Relaxed structures: R-3 CaSnO3(0001) on P63/mmc MoTe2(0001)

3 cells of CaSnO3(0001) on 7 of MoTe2(0001), with [1-100] along [5-4-10]; the film is strained by −1.6% and −1.6% in the plane and +1.4% along its normal. The learned potential PET-MAD placed the film on the substrate, for up to three pairs of terminations. DFT then relaxed up to 6 Å on each side of the interface, with the rest of the substrate held and the rest of the film rigid, and the same atoms of each slab alone.

The interface (24 Ca, 28 Mo, 72 O, 24 Sn and 56 Te atoms), relaxed in r2SCAN+rVV10:
204
Lattice="-1.7729 9.2123 0 -7.0916 -6.1415 0 0 0 60.48" pbc="T T F"
Te -7.097 -2.047 6.679
Te -3.551 -2.047 6.679
Te -5.324 1.024 6.679
Te -1.778 1.024 6.679
Te -7.097 4.094 6.679
Te -3.551 4.094 6.679
Te -1.778 7.165 6.679
Mo -7.099 -4.094 8.468
Mo -5.326 -1.023 8.468
Mo -1.78 -1.023 8.468
Mo -7.099 2.048 8.468
Mo -3.553 2.048 8.468
Mo -5.326 5.119 8.468
Mo -1.78 5.119 8.468
Te -7.098 -2.047 10.262
Te -3.552 -2.047 10.262
Te -5.325 1.023 10.262
Te -1.779 1.023 10.262
Te -7.098 4.094 10.262
Te -3.552 4.094 10.262
Te -1.779 7.165 10.262
Te -7.092 -4.094 13.74
Te -5.319 -1.024 13.74
Te -1.773 -1.024 13.74
Te -7.092 2.047 13.74
Te -3.546 2.047 13.74
Te -5.319 5.118 13.74
Te -1.773 5.118 13.74
Mo -7.092 -2.047 15.535
Mo -3.546 -2.047 15.535
Mo -5.319 1.024 15.535
Mo -1.773 1.024 15.535
Mo -7.092 4.094 15.535
Mo -3.546 4.094 15.535
Mo -1.773 7.165 15.535
Te -7.092 -4.094 17.331
Te -5.319 -1.024 17.331
Te -1.773 -1.024 17.331
Te -7.092 2.047 17.331
Te -3.546 2.047 17.331
Te -5.319 5.118 17.331
Te -1.773 5.118 17.331
Te -7.092 -2.047 20.86
Te -3.546 -2.047 20.86
Te -5.319 1.024 20.86
Te -1.773 1.024 20.86
Te -7.092 4.094 20.86
Te -3.546 4.094 20.86
Te -1.773 7.165 20.86
Mo -7.092 -4.094 22.655
Mo -5.319 -1.024 22.655
Mo -1.773 -1.024 22.655
Mo -7.092 2.047 22.655
Mo -3.546 2.047 22.655
Mo -5.319 5.118 22.655
Mo -1.773 5.118 22.655
Te -7.092 -2.047 24.45
Te -3.546 -2.047 24.45
Te -5.319 1.024 24.45
Te -1.773 1.024 24.45
Te -7.092 4.094 24.45
Te -3.546 4.094 24.45
Te -1.773 7.165 24.45
Te -7.089 -4.106 27.973
Te -5.317 -1.028 27.975
Te -1.763 -1.031 27.979
Te -7.088 2.033 27.971
Te -3.543 2.033 27.975
Te -5.317 5.104 27.992
Te -1.762 5.103 27.975
Mo -7.083 -2.064 29.77
Mo -3.548 -2.038 29.771
Mo -5.322 1.017 29.775
Mo -1.768 1.021 29.77
Mo -7.114 4.064 29.773
Mo -3.523 4.068 29.772
Mo -1.755 7.149 29.77
Te -1.757 -1.041 31.549
Te -5.318 5.108 31.507
Te -7.088 -4.1 31.584
Te -5.315 -1.029 31.571
Te -7.093 2.03 31.592
Te -3.55 2.033 31.579
Te -1.763 5.103 31.567
Ca -7.139 -0.473 34.535
Ca -1.82 0.556 34.522
Ca -5.378 4.64 34.678
O -6.894 -5.247 35.225
O -4.934 -2.962 35.21
O -2.531 -1.357 35.241
O -5.122 -0.123 35.235
O -8.457 1.099 35.221
O -3.128 2.118 35.246
O -6.088 2.678 35.213
O -0.761 3.744 35.223
O -3.323 4.997 35.217
Sn -6.556 -3.542 36.276
Sn -4.778 1.567 36.289
Sn -3.004 6.694 36.278
Sn -4.192 -1.493 36.482
Sn -7.736 2.589 36.476
Sn -2.41 3.622 36.481
O -7.36 4.321 37.548
O -5.857 -2.056 37.576
O -3.841 0.223 37.588
O -6.42 1.432 37.579
O -1.097 2.453 37.576
O -4.095 3.081 37.56
O -2.061 5.345 37.574
O -4.653 6.527 37.554
O -2.31 8.181 37.575
Ca -7.142 -0.474 38.565
Ca -1.825 0.548 38.564
Ca -5.372 4.643 38.58
Ca -6.553 -3.544 39.408
Ca -4.781 1.571 39.413
Ca -3.005 6.689 39.408
O -4.532 -3.251 40.389
O -7.818 -1.944 40.392
O -2.499 -0.92 40.392
O -5.535 -0.324 40.392
O -0.216 0.699 40.392
O -8.077 0.843 40.389
O -2.759 1.867 40.389
O -6.045 3.174 40.392
O -3.762 4.794 40.392
Sn -4.189 -1.499 41.382
Sn -7.735 2.596 41.382
Sn -2.416 3.619 41.382
Sn -7.144 -0.475 41.748
Sn -1.825 0.548 41.748
Sn -5.371 4.643 41.748
O -3.256 -2.818 42.741
O -5.797 -1.648 42.741
O -3.513 -0.031 42.741
O -6.802 1.276 42.741
O -1.484 2.3 42.741
O -4.024 3.47 42.741
O -7.059 4.063 42.741
O -1.74 5.087 42.741
O -2.251 8.588 42.741
Ca -6.553 -3.546 43.718
Ca -4.78 1.572 43.718
Ca -3.007 6.69 43.718
Ca -4.189 -1.499 44.57
Ca -7.735 2.596 44.57
Ca -2.416 3.619 44.57
O -7.226 -5.014 45.549
O -4.944 -3.395 45.549
O -7.486 -2.227 45.546
O -2.168 -1.204 45.546
O -5.454 0.103 45.549
O -3.171 1.723 45.549
O -5.713 2.89 45.546
O -3.681 5.221 45.549
O -1.398 6.841 45.549
Sn -7.144 -0.475 46.539
Sn -1.825 0.548 46.539
Sn -5.371 4.643 46.539
Sn -6.553 -3.546 46.906
Sn -4.78 1.572 46.906
Sn -3.007 6.69 46.906
O -6.211 -1.795 47.898
O -0.893 -0.771 47.898
O -3.433 0.4 47.898
O -6.468 0.993 47.898
O -1.149 2.016 47.898
O -4.438 3.323 47.898
O -6.979 4.494 47.898
O -1.66 5.518 47.898
O -4.695 6.111 47.898
Ca -4.189 -1.499 48.875
Ca -7.735 2.595 48.875
Ca -2.416 3.619 48.875
Ca -7.142 -0.476 49.723
Ca -1.824 0.547 49.723
Ca -5.369 4.642 49.723
O -6.897 -5.27 50.701
O -4.883 -2.986 50.704
O -2.554 -1.36 50.703
O -5.124 -0.152 50.701
O -8.429 1.108 50.704
O -3.11 2.132 50.704
O -6.099 2.734 50.703
O -0.781 3.758 50.703
O -3.351 4.966 50.701
Sn -6.552 -3.546 51.791
Sn -4.779 1.572 51.791
Sn -3.006 6.69 51.791
Sn -4.187 -1.499 51.997
Sn -7.733 2.595 51.997
Sn -2.415 3.619 51.997
O -5.844 -2.038 53.044
O -3.83 0.206 53.046
O -6.437 1.431 53.043
O -1.118 2.455 53.043
O -4.071 3.08 53.044
O -7.376 4.3 53.046
O -2.057 5.324 53.046
O -4.664 6.549 53.043
O -2.298 8.198 53.044
Ca -7.143 -0.475 53.771
Ca -1.825 0.549 53.771
Ca -5.37 4.643 53.771

The strained slab of R-3 CaSnO3(0001) alone (24 Ca, 72 O and 24 Sn atoms), relaxed in r2SCAN+rVV10:
120
Lattice="-1.7729 9.2123 0 -7.0916 -6.1415 0 0 0 33.6" pbc="T T F"
Ca -7.143 -0.48 7.213
Ca -1.824 0.544 7.213
Ca -5.37 4.638 7.213
O -6.9 -5.25 7.887
O -4.907 -3.002 7.887
O -2.531 -1.376 7.888
O -5.127 -0.132 7.887
O -8.453 1.092 7.887
O -3.134 2.116 7.887
O -6.077 2.718 7.888
O -0.758 3.742 7.888
O -3.354 4.986 7.887
Sn -6.552 -3.551 8.945
Sn -4.779 1.567 8.945
Sn -3.006 6.685 8.945
Sn -4.189 -1.504 9.141
Sn -7.735 2.591 9.141
Sn -2.416 3.614 9.141
O -5.858 -2.057 10.23
O -3.834 0.219 10.23
O -6.42 1.422 10.23
O -1.102 2.445 10.23
O -4.085 3.061 10.23
O -7.38 4.313 10.23
O -2.061 5.337 10.23
O -4.647 6.54 10.23
O -2.312 8.179 10.23
Ca -7.144 -0.48 11.226
Ca -1.825 0.544 11.226
Ca -5.371 4.638 11.226
Ca -6.553 -3.551 12.073
Ca -4.78 1.567 12.073
Ca -3.007 6.685 12.073
O -4.532 -3.256 13.044
O -7.818 -1.949 13.047
O -2.499 -0.925 13.047
O -5.535 -0.329 13.047
O -0.217 0.694 13.047
O -8.078 0.838 13.044
O -2.759 1.862 13.044
O -6.045 3.169 13.047
O -3.762 4.789 13.047
Sn -4.189 -1.504 14.037
Sn -7.735 2.591 14.037
Sn -2.417 3.614 14.037
Sn -7.144 -0.48 14.403
Sn -1.825 0.543 14.403
Sn -5.371 4.638 14.403
O -5.797 -1.653 15.396
O -3.514 -0.036 15.396
O -6.803 1.271 15.396
O -1.484 2.295 15.396
O -4.025 3.465 15.396
O -7.06 4.058 15.396
O -1.741 5.082 15.396
O -5.03 6.389 15.396
O -2.252 8.583 15.396
Ca -6.553 -3.551 16.372
Ca -4.781 1.567 16.372
Ca -3.008 6.685 16.372
Ca -4.189 -1.504 17.225
Ca -7.735 2.591 17.225
Ca -2.416 3.614 17.225
O -7.227 -5.02 18.204
O -4.944 -3.4 18.204
O -7.487 -2.233 18.201
O -2.168 -1.209 18.201
O -5.454 0.098 18.204
O -3.171 1.718 18.204
O -5.714 2.885 18.201
O -3.681 5.216 18.204
O -1.399 6.836 18.204
Sn -7.144 -0.48 19.195
Sn -1.826 0.543 19.195
Sn -5.371 4.638 19.195
Sn -6.553 -3.551 19.561
Sn -4.78 1.567 19.561
Sn -3.007 6.685 19.561
O -6.212 -1.8 20.553
O -3.434 0.394 20.553
O -6.469 0.987 20.553
O -1.15 2.011 20.553
O -4.439 3.318 20.553
O -6.979 4.489 20.553
O -1.661 5.512 20.553
O -4.696 6.106 20.553
O -2.666 8.436 20.553
Ca -4.189 -1.504 21.53
Ca -7.735 2.59 21.53
Ca -2.417 3.614 21.53
Ca -7.143 -0.482 22.378
Ca -1.824 0.542 22.378
Ca -5.37 4.636 22.378
O -6.898 -5.275 23.356
O -4.883 -2.991 23.359
O -2.554 -1.365 23.358
O -5.125 -0.157 23.356
O -8.429 1.103 23.359
O -3.111 2.127 23.359
O -6.1 2.729 23.358
O -0.781 3.753 23.358
O -3.352 4.961 23.356
Sn -6.553 -3.551 24.446
Sn -4.78 1.567 24.446
Sn -3.007 6.685 24.446
Sn -4.188 -1.504 24.652
Sn -7.734 2.59 24.652
Sn -2.415 3.614 24.652
O -5.844 -2.043 25.699
O -3.83 0.201 25.701
O -6.437 1.426 25.698
O -1.119 2.45 25.698
O -4.072 3.075 25.699
O -7.376 4.295 25.701
O -2.058 5.319 25.701
O -4.664 6.544 25.698
O -2.299 8.193 25.699
Ca -7.144 -0.48 26.426
Ca -1.825 0.544 26.426
Ca -5.371 4.638 26.426
